Computed properties of Nb6Mn7 (R-3m)

The starting structure is a guess, made by putting other elements into another crystal's structure, and relaxing or resizing it with learned potentials.

Structure relaxed by PBEsol in our DFT code. Also run on that structure: r2SCAN (VASP). Relaxed separately: the hybrid HSE06 (our DFT code) and the machine-learned potential PET-OMat-S.

Computing times, on virtual CPUs of a shared AMD EPYC server
Method | k-points | One run
PBEsol (our DFT code) | 8×8×8 | 89 s on 1 CPU
r2SCAN (VASP) | 8×8×8 | not given
OFR2 (VASP) | 8×8×8 | not given
HSE06 (our DFT code) | 8×8×8 | 3.3 min on 16 CPUs
PET-OMat-S | n/a | under 1 s on 1 CPU
One run is the wall time to compute the 13-atom cell from scratch, at fixed geometry with those k-points, plus any analysis of its bands, orbitals and charges, which differs between methods.

The properties listed below are for a state with no moment on Mn. The formation energy's elemental references include antiferromagnetic fcc Mn. HSE06 tends to make a metal's bands too wide and its moments too large, so a GGA is often nearer to measurement. The density of states is a broadened average over interpolated bands, and can be 20% or more from the value at the Fermi level itself.

Property | Method and value
Formation energy (eV/atom) | PBEsol gives −0.148, PET-OMat-S gives −0.129
Volume per atom (Å³) | PBEsol gives 13.67, HSE06 gives 13.68, PET-OMat-S gives 14.27
Bulk modulus (GPa) | PET-OMat-S gives 179
Density of states within 0.4 eV of E_F (states/eV per atom) | PBEsol gives 1.34, HSE06 gives 0.76, r2SCAN gives 1.23

It has no band gap in PBEsol, and the states at the Fermi level are mainly Mn d and Nb d. It has none in HSE06 either.

At 0 K, PET-OMat-S finds no imaginary vibration in a supercell of 52 atoms.

{"space_group": "R-3m (No. 166, hexagonal axes)", "abc_angstrom": [4.812, 4.812, 26.578], "angles": [90, 90, 120], "sites": [["Mn", "3a", 0, 0, 0], ["Mn", "18h", 0.3376, 0.1688, 0.0736], ["Nb", "6c", 0, 0, 0.167], ["Nb", "6c", 0, 0, 0.3495], ["Nb", "6c", 0, 0, 0.4506]]}